Relaxed surfaces of Bi2AsS (R-3m)

Miller indices refer to the conventional cell with roughly a = 4.0 Å, c = 22.5 Å. A slab's termination, or an adsorbate's site, needn't be the most stable one. Unless it was free, the lattice is the bulk crystal's, which may come from another functional.

A (01-15) slab (12 As, 24 Bi and 12 S atoms), relaxed in r2SCAN+rVV10 with the first 20 atoms held:
48
Lattice="8.0275 0 0 2.0069 9.3962 0 0 0 30.181" pbc="T T F"
As 4.014 2.967 12.004
As 8.027 2.967 12.004
Bi 4.014 0.101 12.703
Bi 8.027 0.101 12.703
S 2.007 6.593 13.373
S 6.021 6.593 13.373
Bi 2.007 3.689 14.042
Bi 6.021 3.689 14.042
As 2.007 0.823 14.741
As 6.021 0.823 14.741
Bi 4.014 7.354 15.44
Bi 8.027 7.354 15.44
S 4.014 4.45 16.109
S 8.027 4.45 16.109
Bi 4.014 1.546 16.779
Bi 8.027 1.546 16.779
As 2.007 8.076 17.478
As 6.021 8.076 17.478
Bi 2.007 5.211 18.177
Bi 6.021 5.211 18.177
Bi 3.264 5.77 6.847
Bi 7.268 5.759 6.845
S 3.922 1.547 7.954
S 7.935 1.55 7.962
Bi 5.285 7.638 8.096
Bi 9.289 7.633 8.087
As 1.979 5.19 9.26
As 5.998 5.188 9.266
Bi 1.897 2.021 9.585
Bi 5.904 2.018 9.587
S 3.95 8.958 10.786
S 7.964 8.955 10.785
Bi 3.845 5.738 11.238
Bi 7.858 5.739 11.246
S 1.999 2.187 18.624
S 6.012 2.207 18.638
Bi 4.022 8.535 19.742
Bi 7.991 8.722 19.739
As 4.02 5.685 20.119
As 8.026 5.877 20.263
Bi 4.006 2.749 21.145
Bi 8.038 2.458 21.172
S 2 9.214 21.518
S 6.015 9.341 21.455
Bi 1.56 5.682 22.607
Bi 6.461 5.672 22.608
As 1.97 3.029 23.022
As 6.055 3.02 23.012

A (10-11) slab (10 As, 20 Bi and 10 S atoms), relaxed in r2SCAN+rVV10 with the first 22 atoms held:
40
Lattice="4.0137 0 0 0 14.9757 0 0 0 31.6307" pbc="T T F"
Bi 0 2.52 11.526
Bi 2.007 10.008 11.526
S 2.007 4.551 12.381
S 0 12.039 12.381
Bi 0 6.581 13.236
Bi 2.007 14.069 13.236
As 0 1.076 14.098
As 2.007 8.564 14.098
Bi 2.007 3.058 14.961
Bi 0 10.546 14.961
S 0 5.089 15.815
S 2.007 12.576 15.815
Bi 2.007 7.119 16.67
Bi 0 14.607 16.67
As 2.007 1.614 17.532
As 0 9.101 17.532
Bi 0 3.596 18.395
Bi 2.007 11.084 18.395
S 2.007 5.626 19.249
S 0 13.114 19.249
Bi 2.007 0.169 20.104
Bi 0 7.657 20.104
As 0 14.43 7.081
Bi 2.007 1.147 7.944
Bi 0 7.714 8.061
S 2.007 11.465 9.048
S 0 3.774 9.078
Bi 2.007 5.696 9.526
Bi 0 13.179 9.544
As 2.007 0.629 10.733
As 0 8.141 10.718
As 0 2.036 20.912
As 2.007 9.548 20.897
Bi 2.007 4.481 22.104
Bi 0 11.974 22.087
S 0 6.403 22.553
S 2.007 13.688 22.582
Bi 0 2.463 23.569
Bi 2.007 9.03 23.686
As 0 10.723 24.55

A (1 0 -1 10) slab (7 As, 14 Bi and 7 S atoms), relaxed in r2SCAN+rVV10:
28
Lattice="4.0137 0 0 0 13.7469 0 0 0 27.5131" pbc="T T F"
Bi 0 9.244 7.547
As 2.007 6.837 8.232
S 0 13.443 8.418
Bi 0 5.007 8.978
Bi 2.007 11.7 8.978
S 2.007 2.641 10.218
As 0 9.69 10.275
Bi 0 0.951 10.88
Bi 2.007 7.802 10.884
S 0 5.625 11.574
As 2.007 12.669 11.985
Bi 2.007 3.902 12.877
Bi 0 10.936 12.947
As 0 2.028 13.757
S 2.007 8.901 13.757
Bi 2.007 0.153 14.636
Bi 0 6.866 14.566
As 2.007 5.134 15.528
S 0 12.177 15.939
Bi 0 3.105 16.633
Bi 2.007 10 16.629
As 0 8.113 17.239
S 2.007 1.415 17.295
Bi 2.007 6.102 18.536
Bi 0 12.796 18.535
S 0 4.36 19.095
As 2.007 10.965 19.282
Bi 0 8.559 19.966

A (11-23) slab (14 As, 28 Bi and 14 S atoms), relaxed in r2SCAN+rVV10:
56
Lattice="7.7521 0 0 2.0782 13.7479 0 0 0 28.0181" pbc="T T F"
Bi 4.4 3.958 7.242
S 5.191 12.006 7.372
Bi 6.399 9.641 7.549
As 7.128 0.035 7.954
As 8.037 6.795 8.034
Bi 1.625 4.373 8.536
Bi 2.758 11.37 8.497
S 3.717 2.024 8.859
S 4.54 8.581 8.905
Bi 5.7 5.891 9.295
Bi 6.849 13.184 9.267
As 7.709 10.383 9.946
Bi 0.414 1.03 10.344
As 6.767 3.47 10.305
Bi 1.425 7.92 10.304
S 2.666 5.127 10.817
S 3.71 11.938 10.848
Bi 4.374 2.767 11.541
Bi 5.423 9.564 11.518
As 5.968 0.288 12.05
As 7.126 7.236 12.132
Bi 8.106 4.525 12.49
Bi 9.152 11.413 12.499
S 1.57 1.968 13.167
S 2.853 8.953 13.343
Bi 4.258 6.403 13.545
Bi 5.236 13.271 13.478
As 5.674 3.83 14.009
As 6.713 10.704 14.009
Bi 7.09 1.256 14.473
Bi 8.19 8.137 14.54
S 2.821 12.454 14.675
S 2.025 5.691 14.851
Bi 3.242 3.134 15.528
Bi 4.274 9.994 15.519
As 4.222 0.424 15.886
As 5.38 7.371 15.968
Bi 6.974 4.893 16.477
Bi 8.003 11.843 16.5
S 0.93 2.532 17.201
S 1.964 9.469 17.17
As 4.581 4.189 17.713
Bi 3.182 6.63 17.674
Bi 4.249 13.487 17.714
As 5.717 11.024 18.072
Bi 5.648 1.768 18.723
Bi 6.577 8.223 18.751
S 8.886 12.826 19.113
S 7.631 5.635 19.159
Bi 1.971 3.286 19.482
Bi 2.916 10.037 19.521
As 3.311 0.865 19.984
As 4.22 7.624 20.064
Bi 7.027 11.766 20.469
S 8.235 9.401 20.646
Bi 6.948 3.701 20.776

A (11-23) slab (20 As, 40 Bi and 20 S atoms), relaxed in r2SCAN+rVV10:
80
Lattice="7.7521 0 0 2.0782 13.7479 0 0 0 33.8287" pbc="T T F"
Bi 4.604 3.815 7.094
S 5.505 11.938 7.175
Bi 6.599 9.583 7.311
As 8.33 6.616 7.812
As 9.288 13.711 7.815
Bi 2.662 11.184 8.275
S 4.688 8.344 8.401
Bi 1.878 4.251 8.475
S 3.903 1.884 8.746
Bi 5.924 5.878 9.07
Bi 6.929 13.094 9.084
As 8.006 10.187 9.623
Bi 1.719 7.832 10.026
Bi 0.554 0.919 10.173
As 6.941 3.378 10.18
S 3.635 11.686 10.605
S 3.026 4.952 10.752
Bi 4.509 2.717 11.365
Bi 5.577 9.146 11.564
As 7.456 7.102 11.816
As 6.218 0.166 11.9
Bi 9.234 11.301 12.255
Bi 8.187 4.397 12.453
Bi 5.413 13.002 13.009
S 1.803 2.002 13.229
S 2.811 8.771 13.219
Bi 4.47 6.691 13.356
As 6.569 10.588 13.817
As 5.836 3.704 13.97
S 3.049 12.249 14.206
Bi 7.131 1.228 14.403
Bi 8.337 7.952 14.416
S 1.828 5.65 14.984
As 4.053 0.203 15.511
Bi 3.068 2.899 15.453
Bi 4.263 10.16 15.489
As 5.611 7.347 15.865
Bi 6.983 4.787 16.415
Bi 8.16 12.353 16.518
S 0.89 2.253 16.859
S 1.667 9.079 16.969
Bi 4.227 12.726 17.311
Bi 3.326 6.545 17.414
As 4.698 3.985 17.964
Bi 6.046 1.172 18.34
As 6.256 11.129 18.317
Bi 7.24 8.433 18.375
S 8.481 5.681 18.845
Bi 1.972 3.38 19.413
Bi 3.178 10.103 19.426
S 9.338 12.83 19.622
As 4.473 7.628 19.858
As 3.74 0.744 20.012
Bi 5.839 4.64 20.473
S 7.498 2.561 20.609
S 8.505 9.33 20.599
Bi 6.973 12.078 20.82
Bi 2.122 6.935 21.375
Bi 1.075 0.031 21.573
As 4.091 11.166 21.928
As 2.853 4.23 22.013
Bi 4.732 2.186 22.265
Bi 5.8 8.615 22.464
S 7.283 6.38 23.077
S 8.752 13.394 23.223
As 3.368 7.954 23.649
Bi 2.003 10.413 23.656
Bi 0.838 3.5 23.803
As 2.302 1.144 24.206
Bi 5.458 11.986 24.744
Bi 4.384 5.454 24.758
S 6.406 9.448 25.083
S 5.621 2.988 25.428
Bi 8.431 7.081 25.354
Bi 7.647 0.148 25.554
As 1.979 4.716 26.017
As 3.099 11.368 26.013
Bi 3.71 1.749 26.518
Bi 5.705 7.517 26.734
S 6.882 13.142 26.654

A (10-11) slab (10 As, 20 Bi and 10 S atoms), relaxed in r2SCAN+rVV10 with the first 20 atoms held:
40
Lattice="7.7521 0 0 2.0782 7.7538 0 0 0 30.7759" pbc="T T F"
Bi 6.357 0.374 11.519
Bi 7.396 4.251 11.519
As 1.039 1.799 12.381
As 2.078 5.676 12.381
Bi 3.474 3.224 13.243
Bi 4.513 7.101 13.243
S 4.915 0.76 14.098
S 5.954 4.637 14.098
Bi 7.396 2.173 14.953
Bi 8.435 6.05 14.953
As 2.078 3.598 15.815
As 3.117 7.475 15.815
Bi 3.474 1.147 16.678
Bi 4.513 5.024 16.678
S 5.954 2.56 17.532
S 6.993 6.436 17.532
Bi 7.396 0.095 18.387
Bi 8.435 3.972 18.387
As 2.078 1.521 19.249
As 3.117 5.398 19.249
S 3.769 1.069 7.324
S 4.798 4.938 7.326
Bi 6.865 6.464 8.018
Bi 5.813 2.591 8.052
As 7.571 0.051 8.89
As 8.613 3.925 8.893
Bi 2.06 1.522 9.62
Bi 3.102 5.408 9.612
S 6.06 6.681 10.532
S 5 2.81 10.579
Bi 5.517 6.802 20.222
Bi 4.537 2.939 20.308
S 5.864 0.472 20.967
S 6.811 4.452 20.981
Bi 1.235 1.789 22.116
Bi 2.283 5.551 22.173
As 3.474 3.17 22.877
As 4.587 7.233 22.896
Bi 5.187 0.197 23.472
Bi 7.393 4.866 23.526

A (10-17) slab (14 As, 28 Bi and 14 S atoms), relaxed in r2SCAN+rVV10 with the first 26 atoms held:
56
Lattice="4.0137 0 0 0 21.9553 0 0 0 30.857" pbc="T T F"
S 2.007 1.637 11.915
S 0 12.614 11.915
Bi 2.007 10.495 12.518
Bi 0 21.473 12.518
As 0 8.409 13.086
As 2.007 19.387 13.086
Bi 2.007 6.323 13.654
Bi 0 17.301 13.654
S 0 4.205 14.257
S 2.007 15.182 14.257
Bi 2.007 2.086 14.861
Bi 0 13.064 14.861
As 0 0 15.428
As 2.007 10.978 15.428
Bi 0 8.892 15.996
Bi 2.007 19.869 15.996
S 2.007 6.773 16.6
S 0 17.751 16.6
Bi 0 4.654 17.203
Bi 2.007 15.632 17.203
As 2.007 2.568 17.771
As 0 13.546 17.771
Bi 0 0.482 18.339
Bi 2.007 11.46 18.339
S 0 9.341 18.942
S 2.007 20.319 18.942
S 0 7.055 7.534
Bi 2.007 5.202 7.835
Bi 0 17.117 7.933
As 0 3.016 8.512
As 2.007 14.109 8.515
Bi 0 12.31 9.097
Bi 2.007 1.09 9.219
Bi 2.007 18.785 9.623
S 0 21.039 9.739
S 2.007 9.781 9.785
Bi 0 7.942 10.051
As 2.007 5.756 10.648
As 0 16.752 10.7
Bi 0 3.815 11.175
Bi 2.007 14.784 11.189
Bi 2.007 7.172 19.668
Bi 0 18.141 19.682
As 0 5.203 20.157
As 2.007 16.2 20.209
Bi 0 14.013 20.806
S 0 0.916 21.118
S 2.007 12.174 21.072
Bi 2.007 3.17 21.234
Bi 2.007 20.865 21.638
Bi 0 9.645 21.76
As 2.007 7.847 22.342
As 0 18.939 22.345
Bi 0 4.838 22.924
Bi 2.007 16.754 23.022
S 0 14.9 23.323
